Relaxed structures: amorphous SiO2/HfO2 with an oxide layer of 75% B and 25% Th

Each slab has the added oxide between SiO2 below and HfO2 above. Learned potentials melted, quenched and relaxed it. DFT then relaxed only its middle, for up to 12 steps.

A slab (B6Hf24O109Si24Th2), relaxed in r2SCAN:
165
Lattice="10.5 0 0 0 10.5 0 0 0 29" pbc="T T F"
O 3.771 7.743 5.295
O 9.585 5.311 5.398
O 9.465 2.635 5.521
O 9.933 0.17 5.573
O 1.26 6.575 5.572
O 5.697 9.625 5.575
O 1.648 9.165 5.673
O 7.476 1.032 5.936
Si 2.315 7.725 5.991
O 9.752 8.157 5.952
Si 10.224 6.617 6.136
O 6.062 6.858 6.066
Si 5.131 8.196 6.082
Si 9.016 1.282 6.289
O 4.958 1.707 6.272
Si 9.757 3.975 6.327
Si 0.182 9.459 6.289
Si 6.038 0.501 6.398
O 5.662 4.224 6.64
O 0.708 3.971 7.044
Si 4.71 3.021 7.21
O 3.136 3.356 7.238
Si 5.891 5.716 7.24
O 8.655 4.036 7.515
O 2.402 7.455 7.601
O 9.818 6.382 7.708
O 4.741 8.423 7.653
O 9.345 1.273 7.91
O 0.458 9.829 7.865
O 6.136 0.165 7.958
Si 1.774 3.389 8.109
O 4.539 5.926 8.132
O 7.151 5.95 8.229
Si 8.667 5.42 8.349
Si 3.788 7.325 8.408
O 1.317 1.88 8.54
Si 0.189 0.711 8.698
O 5.104 2.772 8.755
O 1.992 4.153 9.539
O 4.061 10.269 9.511
Si 5.708 10.439 9.479
O 9.195 5.425 9.868
O 3.6 7.717 9.958
O 10.245 0.265 10.179
O 6.272 1.229 10.293
Si 5.273 2.486 10.307
O 10.082 8.024 10.385
Si 3.308 9.22 10.505
O 6.229 9.284 10.528
Si 10.002 6.458 10.844
O 1.773 9.437 10.776
Si 0.158 9.418 11.005
O 3.94 2.022 11.12
O 5.845 3.763 11.091
Si 2.049 4.699 11.089
O 1.037 5.964 11.085
O 3.586 5.091 11.503
O 4.022 9.515 11.975
Si 5.736 9.408 12.094
Si 4.934 4.512 12.206
O 9.099 6.375 12.158
O 1.618 3.721 12.304
O 10.287 9.548 12.539
O 6.163 8.087 12.813
O 5.818 0.303 12.923
Hf 3.868 1.152 12.874
O 5.926 5.552 12.851
O 9.991 2.554 13.044
O 1.951 1.324 13.239
Si 1.065 2.668 13.406
O 4.502 3.338 13.35
Si 9.147 6.142 13.742
Si 6.215 6.822 13.831
B 9.668 9.823 13.764
O 8.361 10.134 13.83
B 9.065 3.137 13.852
O 8.899 4.514 14.013
O 0.041 6.724 14.268
O 7.757 6.741 14.347
B 5.008 2.901 14.62
O 8.307 2.396 14.681
O 4.438 1.629 14.849
O 5.03 6.784 14.893
O 10.42 9.709 14.898
O 1.182 3.025 15.014
Th 6.918 0.521 15.23
O 6.002 3.413 15.295
O 5.877 9.221 15.413
O 2.747 9.333 15.355
Hf 0.862 8.042 15.573
Hf 4.274 8.228 16.06
Hf 7.878 3.933 16.177
B 0.521 3.235 16.251
O 9.911 3.955 16.421
O 2.36 6.899 16.419
O 9.844 7.544 16.687
Th 2.766 0.773 16.903
O 7.224 5.62 16.89
O 8.071 0.164 17.199
O 1.118 2.624 17.359
O 4.367 9.863 17.431
O 0.928 9.441 17.509
O 4.194 2.158 17.631
O 7.648 2.676 17.617
Hf 9.283 9.15 17.648
O 4.415 7.42 17.989
Hf 2.656 6.377 18.286
O 7.735 8.15 18.496
O 2.961 4.528 18.647
Hf 7.058 6.053 18.74
O 0.734 5.595 18.87
Hf 7.944 1.381 19.062
B 10.092 6.34 19.138
O 5.672 4.8 19.174
O 8.937 5.655 19.246
Hf 4.487 3.226 19.275
Hf 0.929 3.492 19.295
Hf 4.314 9.098 19.299
O 9.639 10.315 19.326
O 2.726 10.391 19.313
B 6.855 8.708 19.375
O 6.355 9.955 19.401
O 10.2 7.688 19.463
Hf 0.983 9.474 19.566
O 9.679 2.446 19.736
O 2.56 7.815 19.783
O 6.184 2.111 19.856
O 2.496 2.451 19.9
O 6.041 7.671 19.895
O 0.848 3.641 21.502
O 4.354 3.64 21.495
O 7.853 3.641 21.498
O 0.853 8.891 21.512
O 4.355 8.892 21.512
O 7.857 8.895 21.513
O 0.853 1.114 21.699
O 4.353 1.112 21.698
O 7.853 1.113 21.706
O 0.855 6.366 21.699
O 4.354 6.366 21.695
O 7.854 6.368 21.7
Hf 2.603 2.23 21.982
Hf 6.103 2.228 21.983
Hf 9.602 2.231 21.987
Hf 2.605 7.483 21.992
Hf 6.104 7.483 21.992
Hf 9.605 7.484 21.994
Hf 0.853 4.894 23.086
Hf 4.353 4.893 23.08
Hf 7.852 4.893 23.084
Hf 0.853 10.148 23.094
Hf 4.353 10.147 23.095
Hf 7.853 10.145 23.098
O 2.603 0.797 23.516
O 6.1 0.794 23.519
O 9.604 0.796 23.52
O 2.604 3.601 23.451
O 6.102 3.599 23.453
O 9.6 3.601 23.459
O 2.605 6.041 23.513
O 6.101 6.04 23.513
O 9.603 6.041 23.514
O 2.603 8.853 23.466
O 6.105 8.851 23.468
O 9.606 8.853 23.469

A slab (B6Hf24O109Si24Th2), relaxed in r2SCAN:
165
Lattice="10.5 0 0 0 10.5 0 0 0 29" pbc="T T F"
O 0.125 0.099 5.271
O 0.422 7.996 5.329
O 2.744 9.601 5.478
O 8.546 9.056 5.575
O 8.246 1.367 5.696
Si 1.164 9.407 5.737
O 8.871 6.288 5.838
O 7.656 3.997 5.88
Si 9.131 0.048 5.978
Si 9.46 7.758 6.059
O 4.395 0.877 6.428
O 6.388 6.367 6.415
O 4.925 8.612 6.493
Si 7.702 5.45 6.614
Si 7.792 2.586 6.685
Si 3.871 9.848 6.663
O 3.899 6.18 7.135
O 3.931 3.467 7.239
Si 5.206 7.167 7.176
O 6.352 2.299 7.339
O 1.158 9.436 7.348
Si 4.771 2.083 7.471
O 9.299 10.493 7.607
O 9.624 7.905 7.694
O 8.867 2.793 7.896
Si 3.706 4.853 8.071
O 7.91 5.144 8.22
Si 10.282 9.322 8.155
O 3.472 9.816 8.251
O 5.641 7.363 8.741
O 2.251 5.004 8.77
O 4.45 1.598 8.984
Si 8.786 3.986 9.007
O 4.829 4.915 9.242
O 10.225 4.595 9.441
Si 3.583 0.323 9.525
O 10.442 9.416 9.748
Si 5.122 6.374 9.903
O 2.016 0.507 9.961
Si 1.228 4.811 9.989
O 8.046 3.403 10.323
O 3.731 7.043 10.343
O 1.69 3.483 10.797
Si 1.069 9.961 10.772
O 4.364 10.485 10.889
O 1.379 6.097 10.998
O 6.133 6.151 11.109
O 1.933 8.687 11.326
Si 2.527 7.192 11.377
Si 7.583 3.118 11.848
O 6.12 2.399 11.96
O 0.478 0.108 12.125
Si 2.351 3.284 12.242
O 3.649 4.28 12.362
Hf 4.841 1.01 12.503
O 2.869 1.762 12.496
O 8.596 2.011 12.548
O 7.602 4.588 12.591
Si 6.578 5.86 12.623
O 3.242 7.015 12.834
O 7.057 7.342 13.134
O 5.544 9.752 13.086
O 1.155 3.646 13.302
O 8.05 9.822 13.259
B 4.229 4.622 13.57
O 5.389 5.356 13.625
Si 6.771 8.866 13.642
Si 8.381 0.866 13.678
Th 1.534 0.251 14.039
Si 3.033 7.622 14.322
O 1.394 7.628 14.395
O 3.28 9.247 14.41
O 4.239 1.208 14.628
O 7.083 1.387 14.55
B 0.846 3.206 14.55
O 9.885 6.414 14.63
O 9.675 0.652 14.659
O 3.643 4.179 14.71
B 0.663 6.653 15.02
O 10.15 3.446 15.11
O 1.713 2.319 15.191
O 6.331 8.758 15.227
O 3.993 6.994 15.421
B 8.907 7.026 15.363
O 7.795 6.327 15.677
O 9.122 8.325 15.786
Hf 4.694 10.043 15.754
Si 6.732 2.017 16.034
O 1.223 5.973 16.044
Hf 3.582 2.784 16.071
O 1.063 9.925 16.129
O 5.548 3.089 16.187
O 8.066 2.767 16.482
Hf 9.621 10.084 16.484
Si 9.666 3.012 16.61
Th 5.913 6.655 16.633
O 6.109 0.672 16.793
O 3.332 0.579 16.998
O 10.224 1.627 17.241
O 4.991 8.764 17.461
O 10.098 4.226 17.577
O 3.068 4.269 17.596
O 8.278 0.372 17.823
Hf 1.717 6.041 17.927
O 2.459 7.879 17.878
O 7.574 8.029 18.073
Hf 1.96 9.939 18.06
O 7.493 4.447 18.436
Hf 6.638 9.752 18.415
O 10.381 9.471 18.452
O 5.011 6.166 18.708
O 10.498 6.397 18.933
B 6.967 3.406 19.107
O 1.202 1.02 19.154
Hf 9.534 0.959 19.331
O 5.642 3.189 19.258
Hf 4.062 4.413 19.413
Hf 9.289 4.609 19.386
Hf 9.113 7.906 19.425
Hf 4.1 8.003 19.449
B 1.34 2.327 19.562
O 7.996 2.621 19.773
O 0.103 2.879 19.789
O 2.55 2.902 19.848
O 2.768 6.061 19.851
O 5.511 9.319 19.903
O 2.742 9.458 19.853
O 8.206 6.241 20.02
O 8.241 9.754 19.966
O 4.035 0.927 21.567
O 9.287 0.929 21.579
O 4.035 4.434 21.572
O 9.286 4.431 21.58
O 4.034 7.927 21.569
O 9.287 7.926 21.579
O 1.508 0.927 21.765
O 6.759 0.928 21.769
O 1.505 4.431 21.76
O 6.76 4.429 21.77
O 1.504 7.925 21.766
O 6.759 7.929 21.772
Hf 2.624 2.68 22.047
Hf 2.623 9.677 22.049
Hf 7.877 2.678 22.06
Hf 2.625 6.179 22.052
Hf 7.877 6.18 22.063
Hf 7.875 9.679 22.061
Hf 0.042 0.927 23.16
Hf 5.285 0.927 23.154
Hf 0.043 4.428 23.161
Hf 5.289 4.429 23.157
Hf 0.04 7.926 23.164
Hf 5.284 7.928 23.158
O 3.992 2.679 23.521
O 9.246 2.679 23.534
O 3.991 6.187 23.53
O 9.244 6.184 23.54
O 3.992 9.68 23.522
O 9.248 9.68 23.533
O 1.189 2.681 23.576
O 6.433 2.678 23.581
O 1.189 6.174 23.584
O 6.433 6.177 23.585
O 1.19 9.675 23.582
O 6.434 9.679 23.585

A slab (B6Hf24O109Si24Th2), relaxed in r2SCAN:
165
Lattice="10.5 0 0 0 10.5 0 0 0 29" pbc="T T F"
O 7.008 1.477 5.349
O 7.602 4.289 5.382
O 7.91 9.407 5.434
O 3.692 1.853 5.549
O 3.615 4.779 5.649
O 8.846 6.849 5.607
O 2.352 7.379 5.725
O 5.194 10.15 5.753
O 0.074 8.82 5.957
Si 6.789 10.482 5.993
Si 7.038 2.917 6.119
O 2.514 9.981 6.051
Si 9.007 8.393 6.16
Si 3.836 0.393 6.303
Si 3.943 3.288 6.303
Si 7.943 5.652 6.254
Si 1.629 8.667 6.445
Si 2.973 6.073 6.472
O 6.534 6.389 6.566
O 5.534 3.272 6.659
O 1.665 5.462 7.223
O 8.116 2.613 7.285
O 2.869 3.189 7.533
O 4.109 6.675 7.478
O 8.678 5.124 7.618
O 6.96 10.434 7.614
O 0.127 3.354 7.837
O 8.649 8.45 7.758
O 3.984 0.674 7.908
Si 5.672 6.67 7.898
Si 1.584 4.051 8.001
Si 9.042 3.619 8.133
O 1.655 8.47 8.071
Si 7.398 9.168 8.534
O 6.181 8.06 8.593
O 5.913 5.393 8.866
Si 3.691 0.27 9.453
Si 1.4 9.044 9.531
O 1.729 4.433 9.596
O 2.087 0.028 9.679
O 8.756 3.614 9.718
O 9.335 1.101 9.848
O 10.345 9.118 9.813
O 4.32 9.33 9.946
O 7.835 9.54 10.052
O 4.238 1.523 10.311
O 2.126 7.934 10.449
Si 5.551 5.439 10.472
Si 9.302 10.112 10.514
O 4.396 6.609 10.622
Si 9.339 2.477 10.691
Si 3.695 8.064 10.8
O 5.203 3.918 10.971
O 0.402 2.774 11.11
Si 1.249 4.18 11.108
O 6.771 6.016 11.37
Si 4.921 2.394 11.495
O 0.399 5.366 11.82
O 9.797 10.27 12.043
O 6.201 1.584 12.083
O 8.649 2.38 12.126
O 2.486 3.914 12.102
O 3.627 8.552 12.33
O 3.959 2.306 12.819
Si 7.324 6.12 12.885
B 2.751 2.889 12.97
O 8.6 5.17 12.987
Si 10.17 5.25 13.286
Si 6.359 0.802 13.502
Th 9.928 1.384 13.531
O 7.729 7.586 13.462
O 5.159 10.227 13.607
Si 4.249 8.926 13.732
O 7.786 0.088 13.766
O 1.872 2.404 13.914
O 10.455 3.769 13.933
O 6.184 5.603 13.958
O 5.015 7.633 14.252
O 0.066 6.405 14.357
B 5.834 6.673 14.736
O 6.186 1.877 14.769
B 1.163 3.421 14.789
O 3.067 9.139 14.844
O 1.91 4.562 15.101
Th 8.244 8.695 15.299
O 8.42 1.971 15.596
O 9.784 0.071 15.661
B 7.048 1.867 15.804
O 0.589 2.678 15.927
Hf 1.344 6.25 15.959
O 6.341 6.872 16.007
B 3.201 8.583 16.087
O 6.475 9.74 16.092
B 9.317 1.142 16.328
O 3.122 7.217 16.354
O 0.267 7.836 16.722
O 6.623 1.733 17.12
O 3.464 9.383 17.167
O 9.165 4.724 17.519
O 9.503 1.445 17.646
O 6.524 4.665 17.591
O 4.028 4.772 17.632
O 1.266 5.075 17.65
Hf 5.36 10.313 17.552
O 4.048 1.481 17.727
Hf 0.071 3.39 17.722
Hf 5.412 6.347 17.735
O 8.458 8.504 17.651
Hf 5.288 3.137 18.096
O 5.443 8.371 18.35
Hf 10.467 8.364 18.592
O 1.624 2.934 19.005
O 1.555 9.946 18.962
Hf 7.991 4.808 19.059
Hf 2.663 4.912 19.102
O 1.594 7.22 19.09
Hf 3.161 8.444 19.108
O 6.722 10.432 19.085
Hf 2.637 1.175 19.18
Hf 8.139 1.363 19.196
O 6.793 6.493 19.239
Hf 7.441 8.44 19.299
O 6.835 2.986 19.408
O 4.027 6.547 19.525
O 9.388 3.143 19.609
O 9.336 6.931 19.617
O 4.046 3.252 19.684
O 9.254 10.028 19.655
O 4.074 10.236 19.671
O 2.898 1.428 21.272
O 8.148 1.411 21.272
O 2.899 4.922 21.265
O 8.148 4.912 21.266
O 2.898 8.43 21.269
O 8.148 8.414 21.27
O 0.177 1.421 21.468
O 5.427 1.419 21.465
O 0.177 4.919 21.468
O 5.427 4.919 21.462
O 0.175 8.424 21.469
O 5.427 8.422 21.463
Hf 4.315 6.671 21.747
Hf 4.312 3.17 21.751
Hf 9.563 3.168 21.753
Hf 9.565 6.668 21.753
Hf 4.311 10.171 21.754
Hf 9.561 10.171 21.756
Hf 1.648 1.424 22.859
Hf 6.897 1.414 22.856
Hf 1.653 4.921 22.854
Hf 6.9 4.914 22.852
Hf 1.65 8.424 22.856
Hf 6.898 8.415 22.855
O 2.946 3.177 23.227
O 8.192 3.163 23.224
O 2.948 6.674 23.22
O 8.197 6.658 23.225
O 2.943 10.175 23.229
O 8.192 10.159 23.23
O 0.502 3.173 23.284
O 5.751 3.167 23.279
O 0.508 6.673 23.279
O 5.755 6.668 23.276
O 0.5 10.176 23.285
O 5.75 10.167 23.282

A slab (B6Hf24O109Si24Th2), relaxed in r2SCAN:
165
Lattice="10.5 0 0 0 10.5 0 0 0 29" pbc="T T F"
O 9.705 2.914 5.332
O 0.666 5.363 5.251
O 2.442 7.147 5.62
O 4.953 0.424 5.691
O 10.183 0.298 5.76
O 7.594 1.298 5.771
O 0.193 8.203 5.857
O 2.316 9.972 5.857
Si 9.18 1.547 6.109
Si 10.303 4.247 6.066
O 4.221 5.457 6.099
Si 0.956 6.766 6.074
O 5.508 2.968 6.226
O 4.506 8.368 6.319
Si 0.749 9.684 6.323
Si 6.073 1.426 6.373
O 6.653 5.391 6.364
Si 3.874 9.891 6.394
O 9.153 5.271 6.525
Si 3.725 6.947 6.556
Si 5.353 4.503 6.743
O 0.578 3.699 7.387
Si 7.882 5.614 7.369
O 9.308 1.839 7.708
O 0.909 6.389 7.673
O 6.154 0.969 7.939
O 7.91 7.113 8.02
O 0.769 9.697 7.956
O 3.804 10.355 7.958
O 3.369 6.848 8.152
O 5.13 4.514 8.364
Si 10.492 2.656 8.483
O 7.689 4.542 8.591
Si 4.909 0.551 8.908
O 1.204 1.643 8.861
Si 2.011 6.292 8.859
O 4.192 2.088 9.236
O 2.641 4.65 9.192
Si 0.759 0.133 9.253
Si 4.032 3.751 9.372
Si 8.208 7.309 9.601
O 9.852 3.471 9.742
O 9.804 0.336 9.949
Si 8.683 4.574 9.902
O 8.888 8.708 9.904
O 9.239 6.095 10.003
O 5.38 10.13 10.117
O 1.601 6.819 10.316
O 6.785 7.107 10.321
O 1.691 9.958 10.337
B 9.152 9.837 10.602
O 4.515 3.909 10.982
O 7.822 4.411 11.292
Si 5.029 10.384 11.681
O 3.795 6.972 11.755
O 5.429 1.44 11.891
Si 2.18 7.009 11.858
Si 1.941 9.948 11.936
O 8.842 9.965 11.915
Th 5.796 6.228 11.955
O 3.502 10.251 11.991
O 8.164 2.016 12.072
Si 4.742 2.857 12.301
O 1.637 8.431 12.408
O 5.709 9.136 12.517
Si 7.67 3.442 12.613
O 1.232 0.539 12.832
Si 8.544 0.685 12.932
O 6.061 3.696 12.928
O 1.736 5.913 12.947
O 7.491 6.862 13.186
O 3.534 2.696 13.296
O 7.234 0.243 13.798
O 8.461 3.915 13.925
B 5.532 9.216 13.894
O 9.525 1.072 14.166
O 4.683 10.162 14.389
O 1.155 3.925 14.482
Si 1.424 5.521 14.511
Th 1.697 1.848 14.594
Si 7.395 7.447 14.671
O 5.937 8.2 14.718
O 0.146 6.372 15.054
O 8.442 8.669 15.135
B 8.512 3.489 15.253
B 4.762 0.361 15.56
Hf 8.018 0.568 15.583
O 2.603 5.857 15.609
O 7.737 2.471 15.707
O 7.603 6.307 15.758
O 3.607 0.898 16.028
O 9.329 4.072 16.143
O 5.976 0.506 16.209
B 9.171 8.865 16.311
O 9.771 10.077 16.32
Hf 9.401 5.983 16.517
O 1.194 1.181 16.737
O 9.087 8.035 17.377
O 1.645 3.857 17.602
Hf 2.705 5.496 17.554
O 4.486 4.702 17.732
O 8.012 0.003 17.916
Hf 2.808 0.381 17.947
O 1.294 9.409 17.928
O 4.582 9.648 17.931
Hf 10.283 0.526 18.151
O 0.588 6.287 18.196
Hf 6.076 0.63 18.319
O 8.727 5.512 18.428
O 4.28 1.69 18.715
O 6.727 2.499 18.72
O 9.669 2.379 18.849
O 3.046 7.16 18.899
B 9.955 5.979 19.126
O 6.486 7.561 19.085
O 1.503 1.325 19.207
Hf 4.827 3.589 19.277
Hf 8.157 8.56 19.309
Hf 1.139 3.245 19.369
Hf 8.188 3.735 19.357
Hf 1.23 8.166 19.416
Hf 4.657 8.338 19.419
O 9.776 7.21 19.842
O 9.967 9.793 19.791
O 2.923 4.322 19.87
O 10.18 4.73 19.94
O 2.938 9.599 19.903
O 6.433 9.94 19.912
O 6.453 4.645 19.954
O 1.209 3.36 21.536
O 4.712 3.358 21.532
O 8.21 3.362 21.531
O 1.218 8.611 21.518
O 4.712 8.609 21.529
O 8.211 8.611 21.522
O 1.215 0.641 21.715
O 4.716 0.637 21.728
O 8.213 0.639 21.722
O 1.217 5.886 21.721
O 4.715 5.885 21.721
O 8.215 5.889 21.719
Hf 2.965 4.77 22.015
Hf 6.465 4.772 22.011
Hf 9.963 4.774 22.016
Hf 2.964 10.023 22.007
Hf 6.465 10.024 22.012
Hf 9.964 10.026 22.001
Hf 1.213 2.105 23.116
Hf 4.715 2.109 23.117
Hf 8.214 2.11 23.115
Hf 1.217 7.363 23.105
Hf 4.716 7.356 23.112
Hf 8.216 7.361 23.107
O 2.961 0.96 23.536
O 6.467 0.96 23.543
O 9.966 0.962 23.532
O 2.964 3.402 23.491
O 6.462 3.403 23.486
O 9.958 3.406 23.493
O 2.967 6.212 23.537
O 6.465 6.21 23.535
O 9.966 6.217 23.535
O 2.959 8.655 23.482
O 6.468 8.652 23.484
O 9.966 8.657 23.472

A slab (B6Hf24O109Si24Th2), relaxed in r2SCAN:
165
Lattice="10.5 0 0 0 10.5 0 0 0 29" pbc="T T F"
O 9.567 7.525 5.127
O 6.724 8.22 5.106
O 1.742 6.793 5.583
O 4.538 7.1 5.627
Si 8.147 7.855 5.895
Si 5.357 8.448 6.044
Si 0.199 6.823 6.105
O 7.968 3.675 6.276
O 10.166 5.298 6.355
Si 3.17 6.574 6.355
O 4.016 9.436 6.386
O 6.979 1.038 6.568
O 5.403 3.307 6.556
O 3.407 5.007 6.607
O 7.877 6.436 6.74
O 8.493 9.266 6.677
Si 6.842 2.643 6.904
Si 8.683 5.002 6.961
O 6.141 8.973 7.401
Si 7.304 10.127 7.389
Si 4.506 4.257 7.522
O 0.11 7.643 7.507
O 3.148 7.397 7.76
Si 3.329 9.028 7.835
O 1.824 9.548 8.084
O 5.345 5.358 8.436
O 6.963 2.756 8.514
O 3.683 3.305 8.534
O 8.854 4.557 8.535
Si 0.592 8.653 8.671
O 7.638 0.006 8.915
O 9.391 1.949 9.161
O 4.172 9.455 9.15
O 10.077 9.801 9.154
Si 8.359 3.208 9.291
Si 9.035 0.394 9.618
O 1.037 7.806 9.934
Si 5.126 6.014 9.967
Si 3.63 2.847 10.117
O 3.806 1.268 10.154
O 5.477 7.571 10.173
Si 4.028 10.229 10.526
O 3.594 5.738 10.554
O 2.258 3.49 10.718
O 8.289 3.427 10.878
O 6.228 5.284 10.94
B 6.029 8.544 10.993
O 0.864 5.665 11.219
O 8.806 10.476 11.152
O 4.732 3.295 11.253
O 5.389 9.734 11.271
Si 2.334 4.989 11.355
Si 0.588 7.261 11.375
O 2.746 9.81 11.374
O 7.228 8.329 11.584
O 9.671 7.918 11.774
Si 8.582 9.113 12.017
Si 5.73 4.257 12.074
Si 8.374 3.237 12.482
O 1.655 7.723 12.49
Si 2.13 9.239 12.734
O 6.783 3.346 12.911
O 8.88 1.805 12.964
O 2.611 4.934 12.964
O 0.832 10.146 13.088
O 9.177 4.428 13.179
O 5.135 5.173 13.316
O 8.513 9.709 13.519
O 3.151 9.165 13.938
B 0.878 0.543 14.12
Si 3.734 4.863 14.11
Si 8.783 0.69 14.155
O 4.98 0.609 14.396
O 2.011 1.174 14.472
B 8.996 4.985 14.451
O 8.195 6.075 14.561
O 10.254 0.754 14.874
O 3.808 3.453 14.908
Si 4.298 9.754 14.9
O 5.292 8.517 15.09
O 7.72 1.133 15.243
O 3.721 5.836 15.435
O 9.572 4.383 15.527
Th 6.378 6.733 15.564
Th 5.857 2.155 15.688
O 7.783 8.641 16.208
O 0.555 6.506 16.347
O 10.305 8.747 16.334
O 3.56 10.176 16.329
Hf 2.265 1.505 16.391
O 6.619 4.231 16.397
O 1.45 3.334 16.641
B 0.752 7.744 16.743
B 8.987 8.564 16.747
Hf 3.237 4.397 16.881
O 3.855 2.397 17.174
Hf 10.459 4.723 17.231
O 1.676 8.169 17.715
O 5.978 0.962 17.753
O 6.253 6.511 17.799
O 1.658 0.36 17.906
O 8.871 5.93 17.977
O 8.853 0.542 18.087
O 5.301 8.873 18.138
O 1.925 5.323 18.158
O 8.93 8.57 18.161
O 4.675 4.644 18.286
Hf 7.272 4.654 18.26
Hf 3.418 9.565 18.325
Hf 7.101 9.817 18.321
O 9.223 3.452 18.398
Hf 0.042 9.922 18.623
O 6.903 3.038 19.442
B 4.051 4.439 19.503
Hf 5.501 7.266 19.546
Hf 5.249 1.784 19.579
Hf 8.714 1.893 19.594
Hf 1.772 6.816 19.58
O 3.467 8.023 19.606
Hf 8.931 7.082 19.681
O 3.876 0.305 19.814
O 0.227 8.29 19.828
O 7.148 8.372 19.839
O 7.068 0.535 20.044
O 3.889 3.214 19.984
O 10.376 0.661 20.101
O 3.674 5.623 20.121
O 0.043 5.777 20.086
O 7.12 5.787 20.062
O 1.843 1.68 21.745
O 5.354 1.681 21.742
O 8.848 1.687 21.742
O 1.851 6.929 21.737
O 5.346 6.932 21.739
O 8.847 6.935 21.737
O 1.849 4.4 21.933
O 5.347 4.402 21.929
O 8.848 4.407 21.937
O 1.846 9.652 21.934
O 5.347 9.654 21.939
O 8.847 9.657 21.933
Hf 0.097 0.272 22.226
Hf 3.597 0.266 22.225
Hf 7.097 0.272 22.227
Hf 0.099 5.519 22.22
Hf 3.598 5.518 22.22
Hf 7.097 5.521 22.22
Hf 1.847 2.933 23.328
Hf 5.348 2.935 23.324
Hf 8.847 2.934 23.328
Hf 1.846 8.18 23.323
Hf 5.346 8.181 23.326
Hf 8.846 8.185 23.322
O 0.095 1.639 23.703
O 3.599 1.638 23.694
O 7.101 1.64 23.702
O 7.095 4.083 23.749
O 0.099 6.888 23.691
O 3.597 6.886 23.695
O 7.096 6.889 23.694
O 0.098 4.082 23.751
O 3.598 4.08 23.75
O 0.095 9.329 23.75
O 3.594 9.328 23.753
O 7.097 9.33 23.752

A slab (B6Hf24O109Si24Th2), relaxed in r2SCAN:
165
Lattice="10.5 0 0 0 10.5 0 0 0 29" pbc="T T F"
O 8.241 4.316 5.195
O 5.349 4.508 5.327
O 0.232 5.026 5.314
O 10.277 2.437 5.716
O 2.716 5.594 5.728
O 0.695 7.567 5.785
Si 9.689 3.949 5.9
Si 6.854 4.629 6.01
O 0.072 10.287 5.963
Si 1.188 6.043 6.132
O 2.595 9.152 6.144
O 8.18 1.117 6.157
Si 3.985 4.705 6.253
O 5.634 1.477 6.376
Si 9.772 1.103 6.515
O 3.477 3.138 6.492
O 6.851 6.189 6.519
Si 0.996 9.025 6.451
O 5.046 8.304 6.956
Si 7.044 1.832 7.072
Si 4.295 1.884 7.189
O 6.988 3.467 7.161
Si 3.743 9.258 7.293
O 3.729 0.395 7.506
O 9.613 4.097 7.528
O 4.532 5.652 7.503
Si 5.669 6.847 7.459
O 0.929 5.877 7.743
O 0.747 9.041 8.062
O 9.845 1.242 8.166
O 7.288 1.22 8.568
O 4.702 2.615 8.573
Si 10.188 5.199 8.566
O 3.22 8.6 8.686
O 8.946 6.193 8.851
O 6.398 7.083 8.884
Si 8.707 1.268 9.345
Si 1.734 8.817 9.345
Si 7.588 6.347 9.723
O 0.453 4.631 9.882
Si 4.126 3.017 10.039
O 3.216 4.398 10.143
O 7.103 4.87 10.152
O 9.175 0.043 10.3
O 8.364 2.567 10.273
O 0.962 7.752 10.272
O 2.243 9.915 10.467
O 3.066 1.903 10.579
O 5.532 2.973 10.878
Si 7.1 3.432 10.869
Si 1.754 4.723 10.889
O 7.87 7.187 11.079
B 3.088 9.392 11.446
O 4.382 9.853 11.522
Si 9.96 0 11.724
O 0.586 1.158 11.698
Si 1.969 1.961 11.779
O 1.732 6.053 11.783
Si 1.175 7.668 11.947
O 6.676 10.217 11.937
O 1.564 3.507 11.961
B 5.572 9.368 11.956
O 0.06 9.1 12.239
O 2.606 8.446 12.297
O 7.482 3.463 12.439
O 5.751 8.076 12.366
Si 7.204 7.347 12.558
B 7.458 0.284 12.887
O 8.822 0.382 12.855
O 2.8 1.4 13.094
O 9.546 5.034 13.093
O 7.028 5.892 13.257
Si 8.004 4.592 13.439
O 0.467 7.223 13.464
O 8.14 8.243 13.507
B 3.728 2.078 13.795
O 3.825 3.421 13.883
O 6.881 0.842 13.998
Si 10.49 5.825 14.139
O 4.57 1.321 14.661
Hf 9.611 8.668 14.71
O 1.144 4.934 14.814
B 5.902 0.933 14.873
O 8.05 4.032 14.944
O 0.411 10.493 15.28
Hf 2.889 4.294 15.354
O 9.555 6.462 15.36
B 1.462 9.649 15.662
O 4.101 5.749 15.837
O 1.075 8.351 15.842
O 6.057 0.654 16.198
O 8.452 9.109 16.225
O 2.558 10.273 16.186
O 2.575 2.552 16.289
O 5.711 8.049 16.256
Hf 8.35 5.024 16.616
Si 5.228 6.565 16.689
O 6.573 5.642 16.755
Hf 4.07 1.125 16.888
Hf 0.929 1.114 17.091
Hf 6.731 9.406 17.3
O 10.456 2.71 17.375
O 4.733 2.738 18.04
O 9.155 6.31 18.021
O 8.243 3.595 18.091
Th 0.485 7.747 18.08
O 4.762 10.102 18.064
O 4.678 6.697 18.184
O 10.379 10.21 18.183
O 2.533 1.069 18.49
O 1.861 6.135 18.473
O 7.368 0.615 18.722
O 7.487 8.452 18.932
Hf 10.065 3.285 19.275
O 2.205 8.589 19.266
Th 6.61 2.944 19.413
O 1.47 3.481 19.433
Hf 3.278 3.009 19.634
Hf 3.39 6.697 19.594
Hf 8.86 10.146 19.586
Hf 8.125 6.547 19.749
Hf 3.56 10.005 19.65
O 6.841 5.072 19.829
O 4.135 4.759 20.13
O 9.713 8.262 20.129
O 9.627 1.503 20.158
O 9.606 5.005 20.212
O 4.471 1.41 20.262
O 4.531 8.369 20.264
O 3.156 3.131 21.819
O 8.406 3.124 21.82
O 3.155 6.626 21.819
O 8.405 6.628 21.819
O 3.154 10.124 21.818
O 8.404 10.127 21.82
O 0.436 3.125 22.015
O 5.684 3.126 22.017
O 0.434 6.622 22.016
O 5.684 6.627 22.014
O 0.432 10.124 22.016
O 5.685 10.127 22.016
Hf 4.572 1.375 22.3
Hf 9.821 1.376 22.302
Hf 4.57 4.877 22.302
Hf 9.82 4.873 22.302
Hf 4.57 8.377 22.301
Hf 9.819 8.373 22.301
Hf 1.908 3.125 23.405
Hf 7.158 3.125 23.406
Hf 1.908 6.623 23.405
Hf 7.156 6.626 23.404
Hf 1.907 10.123 23.403
Hf 7.158 10.126 23.407
O 0.763 1.375 23.828
O 3.204 1.377 23.771
O 6.012 1.375 23.831
O 8.455 1.379 23.777
O 0.761 4.873 23.832
O 3.204 4.878 23.778
O 6.011 4.877 23.829
O 8.452 4.876 23.774
O 0.763 8.373 23.826
O 3.205 8.375 23.776
O 6.013 8.378 23.828
O 8.456 8.376 23.778
